Relaxed structures: I41/amd Sn(100) on P63/mmc Co(0001)

2 cells of Sn(100) on 7 of Co(0001), with [01-1] along [5-4-10]; the film is strained by +2.4% and −3.2% in the plane and +1.2% along its normal. The learned potential PET-MAD placed the film on the substrate, for up to three pairs of terminations. DFT then relaxed up to 6 Å on each side of the interface, with the rest of the substrate held and the rest of the film rigid, and the same atoms of each slab alone.

The strained slab of I41/amd Sn(100) alone (Sn16), relaxed in r2SCAN+rVV10:
16
Lattice="-1.2331 6.4075 0 -4.9325 -4.2717 0 0 0 22.4" pbc="T T F"
Sn -4.383 -3.222 6.741
Sn -1.917 -1.086 6.741
Sn -4.849 0.088 6.742
Sn -2.383 2.224 6.742
Sn -4.331 -3.214 9.703
Sn -1.865 -1.078 9.703
Sn -4.903 0.082 9.703
Sn -2.437 2.218 9.703
Sn -4.164 -3.044 12.68
Sn -1.698 -0.908 12.68
Sn -5.071 -0.091 12.679
Sn -2.604 2.045 12.679
Sn -4.401 -3.246 15.642
Sn -1.935 -1.11 15.642
Sn -4.832 0.119 15.64
Sn -2.366 2.255 15.64
